Relaxed surfaces of VAlGe (Fdd2)

Miller indices refer to the conventional cell with roughly a = 4.8 Å, b = 8.8 Å, c = 8.3 Å. A slab's termination, or an adsorbate's site, needn't be the most stable one. Unless it was free, the lattice is the bulk crystal's, which may come from another functional.

A (113) slab (16 Al, 16 Ge and 16 V atoms), relaxed in RPBE with the first 24 atoms held:
48
Lattice="7.8031 0 0 -1.8075 9.8813 0 0 0 22.2093" pbc="T T F"
Ge 4.758 1.996 9.618
Ge 3.855 6.937 9.618
V 2.43 0.344 9.662
Al 7.025 3.637 9.669
V 1.527 5.285 9.662
Al 6.122 8.577 9.669
V 7.108 1.099 10.247
Ge 1.633 2.751 10.202
V 6.205 6.04 10.247
Ge 0.73 7.692 10.202
Al 3.9 4.392 10.254
Al 2.997 9.333 10.254
Ge 0.965 0.076 11.956
Al 3.232 1.717 12.007
V 5.536 3.364 12
Ge 0.061 5.016 11.956
Al 2.328 6.657 12.007
V 4.632 8.305 12
Ge 5.643 0.831 12.54
Ge 4.739 5.772 12.54
Al 0.107 2.472 12.592
V 2.411 4.12 12.584
Al -0.797 7.412 12.592
V 1.507 9.06 12.584
Ge 0.853 3.788 7.222
Ge -0.05 8.728 7.222
Al 3.816 0.593 7.33
Al 2.913 5.534 7.33
V 6.15 2.217 7.499
V 5.246 7.158 7.499
Ge 5.366 4.623 7.619
Ge 4.462 9.564 7.619
Al 0.801 1.27 7.895
Al -0.103 6.21 7.895
V 3.168 2.978 7.999
V 2.265 7.918 7.999
V 1.677 1.464 14.305
Ge 4.024 3.086 14.31
V 0.773 6.404 14.305
Ge 3.12 8.027 14.31
Al 6.329 4.832 14.376
Al 5.425 9.772 14.376
V 6.429 2.294 14.729
V 5.525 7.235 14.729
Al 4.168 0.557 14.813
Al 3.264 5.498 14.813
Ge 0.924 3.827 14.963
Ge 0.021 8.767 14.963

A (113) slab (16 Al, 16 Ge and 16 V atoms), relaxed in RPBE with the first 24 atoms held:
48
Lattice="7.8031 0 0 -1.8075 9.8813 0 0 0 22.2093" pbc="T T F"
Ge 0.853 3.788 5.972
Ge -0.05 8.728 5.972
Al 3.816 0.593 6.08
Al 2.913 5.534 6.08
V 6.15 2.217 6.249
V 5.246 7.158 6.249
Ge 5.366 4.623 6.369
Ge 4.462 9.564 6.369
Al 0.801 1.27 6.645
Al -0.103 6.21 6.645
V 3.168 2.978 6.749
V 2.265 7.918 6.749
V 2.43 0.344 8.412
Ge 4.758 1.996 8.368
Al 7.025 3.637 8.419
V 1.527 5.285 8.412
Ge 3.855 6.937 8.368
Al 6.122 8.577 8.419
V 7.108 1.099 8.997
Ge 1.633 2.751 8.952
Al 3.9 4.392 9.004
V 6.205 6.04 8.997
Ge 0.73 7.692 8.952
Al 2.997 9.333 9.004
Ge 0.937 0.103 10.766
Al 3.203 1.728 10.801
Ge 0.034 5.043 10.766
Al 2.299 6.669 10.801
V 5.521 3.321 10.934
V 4.618 8.262 10.934
Ge 5.616 0.798 11.249
Al 0.17 2.526 11.214
Ge 4.712 5.739 11.249
Al -0.734 7.467 11.214
V 2.378 4.128 11.397
V 1.474 9.068 11.397
V 1.594 1.533 13.072
V 0.69 6.474 13.072
Ge 3.939 3.145 13.17
Ge 3.035 8.086 13.17
V 6.369 2.397 13.264
Al 6.198 4.935 13.286
V 5.465 7.338 13.264
Al 5.294 9.876 13.286
Al 4.128 0.639 13.544
Al 3.224 5.58 13.544
Ge 0.819 3.9 13.697
Ge -0.085 8.84 13.697

A (113) slab (16 Al, 16 Ge and 16 V atoms), relaxed in RPBE with the first 24 atoms held:
48
Lattice="7.8031 0 0 -1.8075 9.8813 0 0 0 22.2093" pbc="T T F"
Ge 0.924 3.827 5.996
Ge 0.021 8.767 5.996
Al 4.168 0.557 6.146
Al 3.264 5.498 6.146
V 6.429 2.294 6.23
V 5.525 7.235 6.23
Ge 4.024 3.086 6.649
Al 6.329 4.832 6.583
Ge 3.12 8.027 6.649
Al 5.425 9.772 6.583
V 1.677 1.464 6.654
V 0.773 6.404 6.654
Ge 5.643 0.831 8.419
Al 0.107 2.472 8.368
V 2.411 4.12 8.375
Ge 4.739 5.772 8.419
Al -0.797 7.412 8.368
V 1.507 9.06 8.375
Ge 0.965 0.076 9.004
Al 3.232 1.717 8.952
V 5.536 3.364 8.96
Ge 0.061 5.016 9.004
Al 2.328 6.657 8.952
V 4.632 8.305 8.96
Ge 1.629 2.753 10.809
Al 3.955 4.374 10.765
Ge 0.726 7.694 10.809
Al 3.051 9.315 10.765
V 7.136 1.176 10.9
V 6.233 6.117 10.9
Ge 4.732 1.963 11.21
Ge 3.829 6.904 11.21
V 2.463 0.352 11.258
V 1.56 5.292 11.258
Al 7.065 3.721 11.363
Al 6.161 8.661 11.363
V 3.248 2.93 12.966
V 2.344 7.87 12.966
Al 0.931 1.232 13.165
Al 0.027 6.173 13.165
V 6.201 2.1 13.305
V 5.298 7.041 13.305
Ge 5.42 4.532 13.388
Ge 4.516 9.472 13.388
Al 3.875 0.541 13.576
Al 2.971 5.481 13.576
Ge 0.946 3.769 13.776
Ge 0.042 8.71 13.776

A (113) slab with H added as an adsorbate (16 Al, 16 Ge, 1 H and 16 V atoms), relaxed in RPBE with the first 24 atoms held:
49
Lattice="7.8031 0 0 -1.8075 9.8813 0 0 0 22.2093" pbc="T T F"
Ge 0.853 3.788 5.972
Ge -0.05 8.728 5.972
Al 3.816 0.593 6.08
Al 2.913 5.534 6.08
V 6.15 2.217 6.249
V 5.246 7.158 6.249
Ge 5.366 4.623 6.369
Ge 4.462 9.564 6.369
Al 0.801 1.27 6.645
Al -0.103 6.21 6.645
V 3.168 2.978 6.749
V 2.265 7.918 6.749
V 2.43 0.344 8.412
Ge 4.758 1.996 8.368
Al 7.025 3.637 8.419
V 1.527 5.285 8.412
Ge 3.855 6.937 8.368
Al 6.122 8.577 8.419
V 7.108 1.099 8.997
Ge 1.633 2.751 8.952
Al 3.9 4.392 9.004
V 6.205 6.04 8.997
Ge 0.73 7.692 8.952
Al 2.997 9.333 9.004
Ge 0.94 0.105 10.767
Al 3.198 1.725 10.817
Ge 0.044 5.046 10.758
Al 2.305 6.667 10.787
V 5.526 3.324 10.893
V 4.61 8.253 10.911
Ge 5.624 0.81 11.249
Al 0.164 2.532 11.212
Ge 4.712 5.73 11.246
Al -0.74 7.466 11.224
V 2.401 4.129 11.375
V 1.476 9.06 11.405
V 1.524 1.559 13.125
V 0.724 6.474 13.062
Ge 3.988 3.136 13.167
Al 6.255 4.898 13.212
Ge 3.028 8.051 13.171
Al 5.241 9.781 13.232
V 5.465 7.302 13.285
V 6.473 2.345 13.357
Al 4.101 0.622 13.546
Al 3.253 5.551 13.558
Ge 0.898 3.976 13.692
Ge -0.114 8.816 13.721
H -0.026 1.363 14.19

A (113) slab with H added as an adsorbate (16 Al, 16 Ge, 1 H and 16 V atoms), relaxed in RPBE with the first 24 atoms held:
49
Lattice="7.8031 0 0 -1.8075 9.8813 0 0 0 22.2093" pbc="T T F"
Ge 0.924 3.827 5.996
Ge 0.021 8.767 5.996
Al 4.168 0.557 6.146
Al 3.264 5.498 6.146
V 6.429 2.294 6.23
V 5.525 7.235 6.23
Ge 4.024 3.086 6.649
Al 6.329 4.832 6.583
Ge 3.12 8.027 6.649
Al 5.425 9.772 6.583
V 1.677 1.464 6.654
V 0.773 6.404 6.654
Ge 5.643 0.831 8.419
Al 0.107 2.472 8.368
V 2.411 4.12 8.375
Ge 4.739 5.772 8.419
Al -0.797 7.412 8.368
V 1.507 9.06 8.375
Ge 0.965 0.076 9.004
Al 3.232 1.717 8.952
V 5.536 3.364 8.96
Ge 0.061 5.016 9.004
Al 2.328 6.657 8.952
V 4.632 8.305 8.96
Ge 1.648 2.76 10.83
Al 3.957 4.376 10.77
Ge 0.715 7.694 10.798
Al 3.037 9.307 10.75
V 7.133 1.167 10.874
V 6.24 6.115 10.899
V 2.442 0.349 11.245
Ge 4.741 1.961 11.19
Ge 3.838 6.906 11.222
V 1.56 5.299 11.263
Al 7.073 3.708 11.36
Al 6.15 8.663 11.359
V 3.316 2.928 13.009
V 2.324 7.865 12.955
Al 0.89 1.249 13.153
Al 0.046 6.182 13.172
V 6.117 2.139 13.345
Ge 5.479 4.6 13.341
V 5.321 7.078 13.326
Ge 4.479 9.485 13.389
Al 3.822 0.462 13.479
Al 3.015 5.499 13.582
Ge 0.998 3.793 13.776
Ge -0.008 8.699 13.796
H 4.372 2.065 14.263

A (113) slab with H added as an adsorbate (16 Al, 16 Ge, 1 H and 16 V atoms), relaxed in RPBE with the first 24 atoms held:
49
Lattice="7.8031 0 0 -1.8075 9.8813 0 0 0 22.2093" pbc="T T F"
Ge 0.853 3.788 5.972
Ge -0.05 8.728 5.972
Al 3.816 0.593 6.08
Al 2.913 5.534 6.08
V 6.15 2.217 6.249
V 5.246 7.158 6.249
Ge 5.366 4.623 6.369
Ge 4.462 9.564 6.369
Al 0.801 1.27 6.645
Al -0.103 6.21 6.645
V 3.168 2.978 6.749
V 2.265 7.918 6.749
V 2.43 0.344 8.412
Ge 4.758 1.996 8.368
Al 7.025 3.637 8.419
V 1.527 5.285 8.412
Ge 3.855 6.937 8.368
Al 6.122 8.577 8.419
V 7.108 1.099 8.997
Ge 1.633 2.751 8.952
Al 3.9 4.392 9.004
V 6.205 6.04 8.997
Ge 0.73 7.692 8.952
Al 2.997 9.333 9.004
Ge 0.966 0.107 10.74
Al 3.224 1.727 10.77
Ge 0.037 5.035 10.759
Al 2.305 6.672 10.813
V 5.521 3.328 10.895
V 4.623 8.259 10.946
Al 0.155 2.519 11.246
Ge 4.717 5.734 11.246
Al -0.724 7.468 11.234
Ge 5.615 0.814 11.268
V 2.381 4.116 11.388
V 1.491 9.069 11.409
V 1.661 1.521 13.044
Ge 3.933 3.117 13.145
V 0.716 6.46 13.074
Al 6.239 4.907 13.226
Ge 3.054 8.087 13.233
Al 5.437 9.871 13.168
V 6.362 2.339 13.335
V 5.457 7.324 13.281
Al 3.237 5.561 13.524
Al 4.076 0.631 13.596
Ge 0.833 3.862 13.701
Ge -0.038 8.808 13.73
H 5.92 0.882 14.295
